Relaxed structures from a DFT study of an adlayer of CO on W(110)

They can include metastable forms and reference structures, such as a clean host or a free molecule. Learned potentials proposed many of the starting structures, and made any amorphous part.

A slab (C8O8W64), relaxed in rev-vdW-DF2 with the first 32 atoms held:
80
Lattice="10.9878 0 0 -3.6626 10.3594 0 0 0 22.5" pbc="T T F"
W 0 0 6
W 2.747 0 6
W 5.494 0 6
W 8.241 0 6
W -0.916 2.59 6
W 1.831 2.59 6
W 4.578 2.59 6
W 7.325 2.59 6
W -1.831 5.18 6
W 0.916 5.18 6
W 3.663 5.18 6
W 6.41 5.18 6
W -2.747 7.769 6
W 0 7.769 6
W 2.747 7.769 6
W 5.494 7.769 6
W 0.916 1.295 8.243
W 3.663 1.295 8.243
W 6.41 1.295 8.243
W 9.156 1.295 8.243
W 0 3.885 8.243
W 2.747 3.885 8.243
W 5.494 3.885 8.243
W 8.241 3.885 8.243
W -0.916 6.475 8.243
W 1.831 6.475 8.243
W 4.578 6.475 8.243
W 7.325 6.475 8.243
W -1.831 9.064 8.243
W 0.916 9.064 8.243
W 3.663 9.064 8.243
W 6.41 9.064 8.243
W 2.739 0.028 10.437
W 8.256 0.007 10.486
W 1.828 2.597 10.47
W 4.58 2.607 10.497
W 7.33 2.586 10.482
W 10.066 2.576 10.486
W -1.816 5.186 10.501
W 0.919 5.176 10.474
W 3.657 5.209 10.49
W 6.416 5.163 10.49
W -0.002 7.768 10.508
W 2.741 7.77 10.485
W 5.492 7.755 10.499
W 8.226 7.768 10.495
W -3.652 10.35 10.464
W 1.816 10.344 10.478
W 5.469 3.912 12.65
W 0.909 9.091 12.634
W 0.896 1.3 12.712
W 3.656 1.268 12.736
W 6.446 1.349 12.722
W 9.174 1.256 12.65
W -0.004 3.871 12.736
W 2.753 3.913 12.725
W 8.258 3.859 12.7
W -0.892 6.432 12.709
W 1.788 6.463 12.749
W 4.631 6.46 12.656
W 7.289 6.455 12.711
W 3.63 9.004 12.739
W -1.824 9.059 12.672
W 6.392 9.063 12.778
C -2.317 7.74 14.046
C 7.242 2.494 14.146
C 2.723 7.916 14.135
C 4.322 0.615 14.534
O 8.535 6.583 14.589
C 5.729 9.598 14.619
C 1.168 1.081 14.735
C 3.255 3.658 14.685
C -0.164 4.133 14.761
O 7.83 3.33 14.868
O 2.116 7.073 14.854
O 4.586 0.293 15.626
O 5.453 9.887 15.713
O 3.497 3.57 15.816
O 1.272 0.994 15.882
O -0.229 4.264 15.905

A slab (C8O8W64), relaxed in rev-vdW-DF2 with the first 32 atoms held:
80
Lattice="10.9878 0 0 -3.6626 10.3594 0 0 0 22.5" pbc="T T F"
W 0 0 6
W 2.747 0 6
W 5.494 0 6
W 8.241 0 6
W -0.916 2.59 6
W 1.831 2.59 6
W 4.578 2.59 6
W 7.325 2.59 6
W -1.831 5.18 6
W 0.916 5.18 6
W 3.663 5.18 6
W 6.41 5.18 6
W -2.747 7.769 6
W 0 7.769 6
W 2.747 7.769 6
W 5.494 7.769 6
W 0.916 1.295 8.243
W 3.663 1.295 8.243
W 6.41 1.295 8.243
W 9.156 1.295 8.243
W 0 3.885 8.243
W 2.747 3.885 8.243
W 5.494 3.885 8.243
W 8.241 3.885 8.243
W -0.916 6.475 8.243
W 1.831 6.475 8.243
W 4.578 6.475 8.243
W 7.325 6.475 8.243
W -1.831 9.064 8.243
W 0.916 9.064 8.243
W 3.663 9.064 8.243
W 6.41 9.064 8.243
W 0.009 0.012 10.5
W 5.488 0.007 10.462
W 1.826 2.583 10.507
W 4.601 2.601 10.469
W 7.347 2.583 10.47
W 10.061 2.597 10.5
W -1.822 5.176 10.463
W 0.919 5.205 10.47
W 3.651 5.163 10.455
W 6.402 5.189 10.529
W -0.014 7.787 10.47
W 2.759 7.765 10.529
W 5.505 7.785 10.454
W 8.238 7.759 10.487
W -0.905 10.351 10.5
W 4.57 10.353 10.487
W 5.484 3.848 12.643
W 1.8 6.451 12.644
W 0.927 1.313 12.657
W 3.64 1.265 12.74
W 6.412 1.285 12.704
W 9.147 1.273 12.735
W -0.02 3.853 12.744
W 2.742 3.881 12.665
W 8.224 3.908 12.741
W -0.925 6.474 12.704
W 7.328 6.47 12.662
W -1.85 9.049 12.736
W 0.943 9.053 12.741
W 3.655 9.065 12.663
W 6.414 9.07 12.668
W 4.574 6.467 12.853
C 2.735 0.152 14.136
C -0.772 2.63 14.137
C 3.742 5.205 14.19
C 5.434 7.739 14.158
C 7.42 4.428 14.523
C 1.69 8.451 14.522
C 6.374 1.254 14.759
O 9.71 1.718 14.847
C -0.968 6.452 14.758
O -1.62 9.735 14.847
O 5.964 8.496 14.973
O 3.262 4.506 15.066
O 7.032 4.671 15.6
O 2.04 8.154 15.599
O 6.37 1.238 15.912
O -0.994 6.454 15.911

A slab (C8O8W64), relaxed in rev-vdW-DF2 with the first 32 atoms held:
80
Lattice="10.9878 0 0 -3.6626 10.3594 0 0 0 22.5" pbc="T T F"
W 0 0 6
W 2.747 0 6
W 5.494 0 6
W 8.241 0 6
W -0.916 2.59 6
W 1.831 2.59 6
W 4.578 2.59 6
W 7.325 2.59 6
W -1.831 5.18 6
W 0.916 5.18 6
W 3.663 5.18 6
W 6.41 5.18 6
W -2.747 7.769 6
W 0 7.769 6
W 2.747 7.769 6
W 5.494 7.769 6
W 0.916 1.295 8.243
W 3.663 1.295 8.243
W 6.41 1.295 8.243
W 9.156 1.295 8.243
W 0 3.885 8.243
W 2.747 3.885 8.243
W 5.494 3.885 8.243
W 8.241 3.885 8.243
W -0.916 6.475 8.243
W 1.831 6.475 8.243
W 4.578 6.475 8.243
W 7.325 6.475 8.243
W -1.831 9.064 8.243
W 0.916 9.064 8.243
W 3.663 9.064 8.243
W 6.41 9.064 8.243
W 2.738 0.019 10.443
W 8.255 0.007 10.482
W 1.829 2.594 10.47
W 4.578 2.602 10.497
W 7.329 2.588 10.484
W 10.064 2.582 10.491
W -1.824 5.192 10.497
W 0.927 5.17 10.47
W 3.667 5.204 10.484
W 6.416 5.155 10.485
W 0.001 7.771 10.505
W 2.746 7.769 10.481
W 5.5 7.75 10.503
W 8.226 7.775 10.496
W 1.816 10.343 10.479
W -3.651 10.351 10.463
W 9.169 1.27 12.65
W -0.876 6.491 12.647
W 0.89 9.091 12.643
W 0.903 1.302 12.704
W 6.443 1.348 12.72
W -0.003 3.907 12.744
W 2.768 3.902 12.717
W 5.458 3.896 12.654
W 8.251 3.887 12.725
W 4.626 6.448 12.654
W 1.83 6.471 12.719
W -1.856 9.025 12.723
W 3.623 9.011 12.727
W 3.65 1.264 12.751
W 7.301 6.439 12.752
W 6.389 9.092 12.754
C 7.235 2.494 14.142
C -2.589 7.814 14.132
C 2.679 7.963 14.135
C 4.254 0.68 14.6
C -0.479 4.612 14.592
C 5.735 9.596 14.608
C 0.989 1.268 14.755
C 2.727 3.964 14.761
O 7.868 6.888 14.816
O 7.798 3.351 14.863
O 2.049 7.149 14.857
O 4.504 0.387 15.7
O -0.661 4.972 15.683
O 5.465 9.862 15.709
O 1.018 1.252 15.909
O 2.714 4.002 15.915

A slab (C10O10W64), relaxed in rev-vdW-DF2 with the first 32 atoms held:
84
Lattice="10.9878 0 0 -3.6626 10.3594 0 0 0 22.5" pbc="T T F"
W 0 0 6
W 2.747 0 6
W 5.494 0 6
W 8.241 0 6
W -0.916 2.59 6
W 1.831 2.59 6
W 4.578 2.59 6
W 7.325 2.59 6
W -1.831 5.18 6
W 0.916 5.18 6
W 3.663 5.18 6
W 6.41 5.18 6
W -2.747 7.769 6
W 0 7.769 6
W 2.747 7.769 6
W 5.494 7.769 6
W 0.916 1.295 8.243
W 3.663 1.295 8.243
W 6.41 1.295 8.243
W 9.156 1.295 8.243
W 0 3.885 8.243
W 2.747 3.885 8.243
W 5.494 3.885 8.243
W 8.241 3.885 8.243
W -0.916 6.475 8.243
W 1.831 6.475 8.243
W 4.578 6.475 8.243
W 7.325 6.475 8.243
W -1.831 9.064 8.243
W 0.916 9.064 8.243
W 3.663 9.064 8.243
W 6.41 9.064 8.243
W 5.495 7.775 10.45
W 5.479 0.023 10.488
W -0.904 2.601 10.5
W 1.857 2.579 10.476
W 4.566 2.601 10.497
W 7.323 2.574 10.498
W -1.827 5.168 10.455
W 0.924 5.181 10.509
W 3.678 5.177 10.463
W 6.425 5.198 10.48
W -0.013 7.777 10.461
W 2.746 7.774 10.508
W 8.231 7.755 10.487
W 4.585 10.34 10.491
W -3.66 10.356 10.476
W -0.918 10.355 10.486
W 6.422 1.284 12.643
W 0.933 1.296 12.726
W 5.467 3.829 12.747
W -0.004 3.89 12.651
W 2.734 3.922 12.734
W 8.252 3.909 12.734
W -0.908 6.478 12.693
W 1.832 6.479 12.674
W 4.597 6.474 12.687
W 7.325 6.483 12.653
W 6.421 9.047 12.714
W 0.931 9.078 12.726
W 3.672 9.064 12.652
W 3.652 1.286 12.753
W 9.143 1.286 12.756
W -1.812 9.095 12.766
C 4.645 2.678 14.156
C 8.17 1.612 14.5
C 2.015 4.462 14.547
C 7.646 4.622 14.531
C 1.808 8.684 14.509
C 0.381 1.741 14.637
C 4.564 6.43 14.737
C -0.768 6.455 14.737
C 6.227 9.211 14.748
C -1.506 9.456 14.76
O 4.125 1.774 14.866
O 7.694 1.655 15.571
O 1.7 4.698 15.645
O 7.38 4.985 15.61
O 2.243 8.532 15.586
O 0.182 1.956 15.761
O -0.704 6.449 15.889
O 4.547 6.405 15.889
O 6.138 9.28 15.898
O -1.372 9.62 15.896

A slab (C10O10W64), relaxed in rev-vdW-DF2 with the first 32 atoms held:
84
Lattice="10.9878 0 0 -3.6626 10.3594 0 0 0 22.5" pbc="T T F"
W 0 0 6
W 2.747 0 6
W 5.494 0 6
W 8.241 0 6
W -0.916 2.59 6
W 1.831 2.59 6
W 4.578 2.59 6
W 7.325 2.59 6
W -1.831 5.18 6
W 0.916 5.18 6
W 3.663 5.18 6
W 6.41 5.18 6
W -2.747 7.769 6
W 0 7.769 6
W 2.747 7.769 6
W 5.494 7.769 6
W 0.916 1.295 8.243
W 3.663 1.295 8.243
W 6.41 1.295 8.243
W 9.156 1.295 8.243
W 0 3.885 8.243
W 2.747 3.885 8.243
W 5.494 3.885 8.243
W 8.241 3.885 8.243
W -0.916 6.475 8.243
W 1.831 6.475 8.243
W 4.578 6.475 8.243
W 7.325 6.475 8.243
W -1.831 9.064 8.243
W 0.916 9.064 8.243
W 3.663 9.064 8.243
W 6.41 9.064 8.243
W 5.495 7.773 10.443
W 0.007 0.007 10.495
W 5.465 0.016 10.477
W 1.827 2.575 10.5
W 4.576 2.596 10.507
W 7.322 2.591 10.473
W 10.057 2.603 10.497
W -1.808 5.163 10.473
W 0.927 5.188 10.499
W 3.679 5.173 10.461
W 6.428 5.198 10.481
W -0.014 7.78 10.465
W 2.744 7.77 10.506
W 8.231 7.756 10.488
W 4.561 10.334 10.476
W -0.911 10.351 10.473
W 3.685 9.072 12.638
W 0.948 1.275 12.651
W 6.445 1.28 12.714
W 9.191 1.341 12.74
W 0.01 3.885 12.744
W 2.727 3.934 12.734
W 8.194 3.91 12.729
W -0.915 6.467 12.695
W 1.842 6.489 12.665
W 4.606 6.483 12.686
W 7.326 6.482 12.65
W 0.91 9.064 12.72
W 6.41 9.071 12.711
W 3.627 1.285 12.754
W 5.465 3.836 12.766
W -1.82 9.107 12.756
C 10.011 2.475 14.153
C 4.594 2.693 14.156
C 1.614 8.512 14.54
C 7.083 0.76 14.573
C 2.188 4.534 14.599
C 7.548 4.494 14.561
C -0.785 6.354 14.739
C 4.632 6.529 14.733
C 6.361 9.244 14.749
C -1.455 9.412 14.745
O 4.008 1.822 14.857
O -0.36 3.267 14.898
O 1.942 8.261 15.632
O 7.332 0.514 15.682
O 1.991 4.82 15.707
O 7.295 4.796 15.659
O -0.727 6.302 15.889
O 4.646 6.554 15.886
O 6.342 9.323 15.901
O -1.314 9.574 15.882

A slab (C10O10W64), relaxed in rev-vdW-DF2 with the first 32 atoms held:
84
Lattice="10.9878 0 0 -3.6626 10.3594 0 0 0 22.5" pbc="T T F"
W 0 0 6
W 2.747 0 6
W 5.494 0 6
W 8.241 0 6
W -0.916 2.59 6
W 1.831 2.59 6
W 4.578 2.59 6
W 7.325 2.59 6
W -1.831 5.18 6
W 0.916 5.18 6
W 3.663 5.18 6
W 6.41 5.18 6
W -2.747 7.769 6
W 0 7.769 6
W 2.747 7.769 6
W 5.494 7.769 6
W 0.916 1.295 8.243
W 3.663 1.295 8.243
W 6.41 1.295 8.243
W 9.156 1.295 8.243
W 0 3.885 8.243
W 2.747 3.885 8.243
W 5.494 3.885 8.243
W 8.241 3.885 8.243
W -0.916 6.475 8.243
W 1.831 6.475 8.243
W 4.578 6.475 8.243
W 7.325 6.475 8.243
W -1.831 9.064 8.243
W 0.916 9.064 8.243
W 3.663 9.064 8.243
W 6.41 9.064 8.243
W 7.327 2.586 10.444
W 2.748 -0.001 10.483
W 5.484 0.011 10.462
W 8.243 0.001 10.506
W 1.841 2.603 10.498
W 4.598 2.591 10.492
W 10.07 2.576 10.495
W -1.813 5.168 10.468
W 0.901 5.188 10.497
W 3.644 5.185 10.489
W 6.409 5.177 10.508
W 8.238 7.748 10.502
W 0.006 7.772 10.471
W 2.763 7.792 10.479
W 5.496 7.767 10.463
W -3.642 10.345 10.47
W 2.773 3.879 12.648
W 0.899 1.289 12.727
W 3.676 1.318 12.748
W 6.419 1.289 12.703
W 9.142 1.289 12.654
W 5.498 3.876 12.665
W 8.242 3.862 12.689
W 1.813 6.442 12.746
W 4.567 6.444 12.721
W -0.936 6.483 12.734
W 7.326 6.464 12.663
W 3.641 9.036 12.664
W 6.389 9.022 12.711
W 0.927 9.059 12.709
W 0.001 3.877 12.756
W -1.821 9.057 12.753
C 0.983 5.307 14.159
C -0.081 1.687 14.451
C 5.208 5.792 14.537
C 5.46 9.274 14.495
C 3.081 2.029 14.554
C -1.713 6.747 14.589
C -2.382 9.569 14.64
C 6.335 1.283 14.749
C 8.186 3.831 14.733
C 0.753 9.098 14.755
O 0.453 4.425 14.877
O -0.539 1.787 15.525
O 2.875 2.396 15.643
O 5.503 5.459 15.618
O 4.986 9.386 15.559
O -2.071 6.783 15.697
O -2.542 9.713 15.782
O 6.3 1.284 15.903
O 8.162 3.817 15.885
O 0.675 9.108 15.906

A slab (C12O12W64), relaxed in rev-vdW-DF2 with the first 32 atoms held:
88
Lattice="10.9878 0 0 -3.6626 10.3594 0 0 0 22.5" pbc="T T F"
W 0 0 6
W 2.747 0 6
W 5.494 0 6
W 8.241 0 6
W -0.916 2.59 6
W 1.831 2.59 6
W 4.578 2.59 6
W 7.325 2.59 6
W -1.831 5.18 6
W 0.916 5.18 6
W 3.663 5.18 6
W 6.41 5.18 6
W -2.747 7.769 6
W 0 7.769 6
W 2.747 7.769 6
W 5.494 7.769 6
W 0.916 1.295 8.243
W 3.663 1.295 8.243
W 6.41 1.295 8.243
W 9.156 1.295 8.243
W 0 3.885 8.243
W 2.747 3.885 8.243
W 5.494 3.885 8.243
W 8.241 3.885 8.243
W -0.916 6.475 8.243
W 1.831 6.475 8.243
W 4.578 6.475 8.243
W 7.325 6.475 8.243
W -1.831 9.064 8.243
W 0.916 9.064 8.243
W 3.663 9.064 8.243
W 6.41 9.064 8.243
W 5.487 0.005 10.456
W -0.913 2.588 10.509
W 1.847 2.579 10.478
W 4.582 2.587 10.483
W 7.319 2.595 10.456
W 0.918 5.178 10.509
W 3.678 5.169 10.478
W 6.413 5.177 10.483
W 9.15 5.184 10.456
W -2.743 7.767 10.483
W -0.007 7.774 10.456
W 2.75 7.768 10.509
W 5.509 7.759 10.478
W -3.647 10.348 10.478
W -0.912 10.357 10.483
W 4.581 10.358 10.509
W 0.925 1.288 12.72
W 3.676 1.286 12.746
W 6.417 1.291 12.708
W 9.141 1.307 12.666
W -0.016 3.896 12.666
W 2.757 3.878 12.72
W 5.507 3.875 12.746
W 8.248 3.881 12.708
W -0.909 6.47 12.708
W 1.816 6.486 12.666
W 4.588 6.468 12.72
W 7.339 6.465 12.747
W -1.817 9.055 12.747
W 0.922 9.06 12.708
W 3.646 9.075 12.666
W 6.419 9.058 12.72
C 0.071 1.891 14.448
C 1.902 4.482 14.448
C 3.734 7.071 14.448
C 5.567 9.66 14.449
C 3.143 1.664 14.682
C 4.973 4.253 14.682
C 6.805 6.843 14.682
C -2.352 9.433 14.682
C 6.361 1.333 14.757
C 8.189 3.925 14.757
C -0.969 6.515 14.757
C 0.864 9.104 14.757
O -0.297 2.149 15.532
O 1.536 4.741 15.532
O 3.367 7.33 15.532
O 5.201 9.918 15.533
O 2.97 1.787 15.821
O 4.799 4.374 15.821
O 6.632 6.965 15.822
O -2.525 9.555 15.822
O 6.333 1.354 15.91
O 8.16 3.947 15.909
O -0.999 6.537 15.909
O 0.835 9.127 15.909

A slab (C12O12W64), relaxed in rev-vdW-DF2 with the first 32 atoms held:
88
Lattice="10.9878 0 0 -3.6626 10.3594 0 0 0 22.5" pbc="T T F"
W 0 0 6
W 2.747 0 6
W 5.494 0 6
W 8.241 0 6
W -0.916 2.59 6
W 1.831 2.59 6
W 4.578 2.59 6
W 7.325 2.59 6
W -1.831 5.18 6
W 0.916 5.18 6
W 3.663 5.18 6
W 6.41 5.18 6
W -2.747 7.769 6
W 0 7.769 6
W 2.747 7.769 6
W 5.494 7.769 6
W 0.916 1.295 8.243
W 3.663 1.295 8.243
W 6.41 1.295 8.243
W 9.156 1.295 8.243
W 0 3.885 8.243
W 2.747 3.885 8.243
W 5.494 3.885 8.243
W 8.241 3.885 8.243
W -0.916 6.475 8.243
W 1.831 6.475 8.243
W 4.578 6.475 8.243
W 7.325 6.475 8.243
W -1.831 9.064 8.243
W 0.916 9.064 8.243
W 3.663 9.064 8.243
W 6.41 9.064 8.243
W 5.483 0.012 10.456
W 8.246 0 10.506
W 1.838 2.601 10.498
W 4.588 2.581 10.472
W 7.316 2.594 10.457
W 10.068 2.576 10.495
W -1.824 5.177 10.479
W 0.898 5.188 10.492
W 3.661 5.168 10.498
W 6.414 5.177 10.485
W -2.735 7.761 10.488
W 0.006 7.772 10.47
W 2.766 7.795 10.47
W 5.516 7.754 10.476
W -3.643 10.344 10.479
W -0.913 10.358 10.485
W 2.772 3.86 12.642
W 3.639 9.064 12.645
W 0.913 1.29 12.723
W 3.667 1.29 12.739
W 6.419 1.284 12.703
W 9.134 1.292 12.661
W -0.005 3.873 12.742
W 5.495 3.871 12.739
W 8.251 3.861 12.713
W 1.813 6.43 12.718
W 7.334 6.449 12.744
W -0.93 6.484 12.744
W 4.567 6.47 12.728
W 6.419 9.043 12.713
W 0.931 9.062 12.702
W -1.816 9.045 12.752
C 1.014 5.287 14.138
C 5.503 9.593 14.425
C -0.007 1.711 14.475
C 3.723 7.037 14.478
C 3.072 1.691 14.649
C 6.683 6.806 14.643
C 6.306 1.347 14.748
C 4.891 4.233 14.651
C -1.369 6.716 14.723
C -2.417 9.462 14.655
C 8.191 3.891 14.763
C 0.84 9.081 14.754
O 0.557 4.405 14.893
O 5.096 9.823 15.5
O -0.421 1.829 15.562
O 3.413 7.294 15.576
O 2.867 1.867 15.777
O 4.63 4.342 15.777
O 6.485 6.917 15.782
O -2.606 9.577 15.794
O 6.257 1.372 15.901
O 8.167 3.907 15.915
O -1.476 6.76 15.872
O 0.797 9.09 15.906

A slab (C12O12W64), relaxed in rev-vdW-DF2 with the first 32 atoms held:
88
Lattice="10.9878 0 0 -3.6626 10.3594 0 0 0 22.5" pbc="T T F"
W 0 0 6
W 2.747 0 6
W 5.494 0 6
W 8.241 0 6
W -0.916 2.59 6
W 1.831 2.59 6
W 4.578 2.59 6
W 7.325 2.59 6
W -1.831 5.18 6
W 0.916 5.18 6
W 3.663 5.18 6
W 6.41 5.18 6
W -2.747 7.769 6
W 0 7.769 6
W 2.747 7.769 6
W 5.494 7.769 6
W 0.916 1.295 8.243
W 3.663 1.295 8.243
W 6.41 1.295 8.243
W 9.156 1.295 8.243
W 0 3.885 8.243
W 2.747 3.885 8.243
W 5.494 3.885 8.243
W 8.241 3.885 8.243
W -0.916 6.475 8.243
W 1.831 6.475 8.243
W 4.578 6.475 8.243
W 7.325 6.475 8.243
W -1.831 9.064 8.243
W 0.916 9.064 8.243
W 3.663 9.064 8.243
W 6.41 9.064 8.243
W 5.486 0.004 10.456
W 8.244 -0.001 10.509
W -0.906 2.571 10.496
W 1.839 2.591 10.488
W 4.58 2.588 10.479
W 7.317 2.605 10.478
W 0.93 5.192 10.497
W 3.679 5.173 10.479
W 6.401 5.182 10.47
W 9.15 5.158 10.483
W -2.739 7.763 10.476
W -0.013 7.771 10.463
W 2.752 7.773 10.51
W 5.509 7.764 10.473
W -3.639 10.347 10.476
W -0.912 10.358 10.479
W 9.153 1.279 12.643
W 0.932 1.272 12.733
W 3.68 1.298 12.744
W 6.438 1.318 12.716
W -0.013 3.868 12.734
W 2.753 3.885 12.739
W 5.505 3.892 12.736
W 8.216 3.893 12.661
W -0.879 6.505 12.732
W 1.829 6.486 12.659
W 4.588 6.475 12.724
W 7.337 6.464 12.71
W -1.815 9.057 12.744
W 0.943 9.088 12.708
W 3.655 9.077 12.667
W 6.425 9.052 12.725
C -1.184 4.09 14.351
C 1.987 4.441 14.535
C 3.786 7.021 14.497
C 5.59 9.556 14.496
C 0.199 1.649 14.591
C 6.654 1.462 14.746
C 3.28 1.658 14.719
C 5.136 4.217 14.723
C 7.039 6.695 14.726
C -0.729 6.832 14.749
C 1.119 9.245 14.743
C -2.221 9.385 14.719
O 9.081 4.078 15.293
O 1.735 4.701 15.646
O 3.433 7.251 15.587
O 5.228 9.765 15.588
O -0.106 1.732 15.711
O 6.755 1.542 15.893
O 3.152 1.773 15.863
O 5.005 4.328 15.867
O 6.927 6.79 15.871
O -0.655 6.931 15.897
O 1.2 9.329 15.892
O -2.35 9.474 15.865

A slab (C16O16W64), relaxed in rev-vdW-DF2 with the first 32 atoms held:
96
Lattice="10.9878 0 0 -3.6626 10.3594 0 0 0 22.5" pbc="T T F"
W 0 0 6
W 2.747 0 6
W 5.494 0 6
W 8.241 0 6
W -0.916 2.59 6
W 1.831 2.59 6
W 4.578 2.59 6
W 7.325 2.59 6
W -1.831 5.18 6
W 0.916 5.18 6
W 3.663 5.18 6
W 6.41 5.18 6
W -2.747 7.769 6
W 0 7.769 6
W 2.747 7.769 6
W 5.494 7.769 6
W 0.916 1.295 8.243
W 3.663 1.295 8.243
W 6.41 1.295 8.243
W 9.156 1.295 8.243
W 0 3.885 8.243
W 2.747 3.885 8.243
W 5.494 3.885 8.243
W 8.241 3.885 8.243
W -0.916 6.475 8.243
W 1.831 6.475 8.243
W 4.578 6.475 8.243
W 7.325 6.475 8.243
W -1.831 9.064 8.243
W 0.916 9.064 8.243
W 3.663 9.064 8.243
W 6.41 9.064 8.243
W -0.91 2.586 10.476
W 1.837 2.586 10.477
W 4.585 2.585 10.477
W 7.332 2.585 10.477
W -1.825 5.175 10.476
W 0.922 5.176 10.477
W 3.669 5.175 10.477
W 6.415 5.175 10.477
W -2.741 7.765 10.477
W 0.006 7.765 10.477
W 2.753 7.765 10.477
W 5.5 7.765 10.477
W -3.656 10.355 10.476
W -0.91 10.355 10.477
W 1.837 10.355 10.477
W 4.584 10.355 10.477
W 0.925 1.288 12.72
W 3.673 1.288 12.721
W 6.42 1.288 12.721
W 9.167 1.288 12.721
W 0.009 3.878 12.72
W 2.757 3.877 12.721
W 5.504 3.877 12.721
W 8.251 3.877 12.721
W -0.906 6.467 12.721
W 1.842 6.467 12.721
W 4.588 6.468 12.721
W 7.335 6.468 12.721
W -1.822 9.057 12.721
W 0.926 9.057 12.721
W 3.672 9.057 12.721
W 6.42 9.057 12.721
C 0.269 1.753 14.586
C 3.016 1.753 14.586
C 5.763 1.753 14.586
C 8.51 1.751 14.585
C -0.648 4.343 14.585
C 2.099 4.342 14.585
C 4.846 4.342 14.586
C 7.593 4.341 14.586
C -1.563 6.933 14.586
C 1.184 6.932 14.586
C 3.93 6.932 14.586
C 6.677 6.931 14.586
C -2.479 9.523 14.585
C 0.268 9.522 14.586
C 3.015 9.522 14.586
C 5.762 9.521 14.585
O 0.119 1.86 15.73
O 2.866 1.859 15.73
O 5.612 1.859 15.731
O 8.36 1.858 15.73
O -0.799 4.449 15.73
O 1.948 4.449 15.73
O 4.695 4.448 15.73
O 7.442 4.447 15.73
O -1.714 7.04 15.73
O 1.033 7.039 15.73
O 3.78 7.038 15.73
O 6.527 7.037 15.731
O -2.63 9.629 15.73
O 0.117 9.629 15.73
O 2.864 9.628 15.73
O 5.611 9.627 15.73

A slab (C16O16W64), relaxed in rev-vdW-DF2 with the first 32 atoms held:
96
Lattice="10.9878 0 0 -3.6626 10.3594 0 0 0 22.5" pbc="T T F"
W 0 0 6
W 2.747 0 6
W 5.494 0 6
W 8.241 0 6
W -0.916 2.59 6
W 1.831 2.59 6
W 4.578 2.59 6
W 7.325 2.59 6
W -1.831 5.18 6
W 0.916 5.18 6
W 3.663 5.18 6
W 6.41 5.18 6
W -2.747 7.769 6
W 0 7.769 6
W 2.747 7.769 6
W 5.494 7.769 6
W 0.916 1.295 8.243
W 3.663 1.295 8.243
W 6.41 1.295 8.243
W 9.156 1.295 8.243
W 0 3.885 8.243
W 2.747 3.885 8.243
W 5.494 3.885 8.243
W 8.241 3.885 8.243
W -0.916 6.475 8.243
W 1.831 6.475 8.243
W 4.578 6.475 8.243
W 7.325 6.475 8.243
W -1.831 9.064 8.243
W 0.916 9.064 8.243
W 3.663 9.064 8.243
W 6.41 9.064 8.243
W -0.909 2.585 10.478
W 1.838 2.585 10.477
W 4.585 2.586 10.477
W 7.332 2.586 10.477
W -1.825 5.175 10.478
W 0.922 5.175 10.477
W 3.669 5.175 10.477
W 6.416 5.175 10.477
W -2.74 7.765 10.478
W 0.007 7.765 10.478
W 2.753 7.765 10.477
W 5.5 7.765 10.478
W -3.656 10.355 10.478
W -0.909 10.355 10.477
W 1.838 10.355 10.477
W 4.585 10.355 10.478
W 0.926 1.288 12.722
W 3.673 1.288 12.722
W 6.42 1.288 12.722
W 9.167 1.288 12.722
W 0.01 3.878 12.722
W 2.757 3.878 12.722
W 5.504 3.878 12.722
W 8.251 3.878 12.722
W -0.906 6.468 12.722
W 1.841 6.468 12.722
W 4.588 6.468 12.722
W 7.335 6.468 12.722
W -1.821 9.058 12.722
W 0.926 9.058 12.722
W 3.673 9.058 12.722
W 6.42 9.058 12.722
C 0.269 1.75 14.588
C 3.015 1.753 14.587
C 5.762 1.755 14.586
C 8.508 1.76 14.585
C -0.649 4.34 14.587
C 2.098 4.343 14.586
C 4.845 4.345 14.585
C 7.591 4.35 14.584
C -1.565 6.929 14.588
C 1.182 6.932 14.586
C 3.929 6.934 14.586
C 6.675 6.94 14.585
C -2.48 9.519 14.588
C 0.267 9.522 14.586
C 3.014 9.524 14.586
C 5.76 9.53 14.585
O 0.117 1.856 15.732
O 2.865 1.86 15.732
O 5.611 1.862 15.731
O 8.358 1.869 15.73
O -0.8 4.446 15.732
O 1.947 4.449 15.731
O 4.693 4.452 15.73
O 7.44 4.459 15.729
O -1.717 7.035 15.732
O 1.03 7.038 15.731
O 3.777 7.041 15.73
O 6.524 7.048 15.729
O -2.632 9.625 15.732
O 0.116 9.628 15.731
O 2.862 9.631 15.731
O 5.609 9.638 15.729
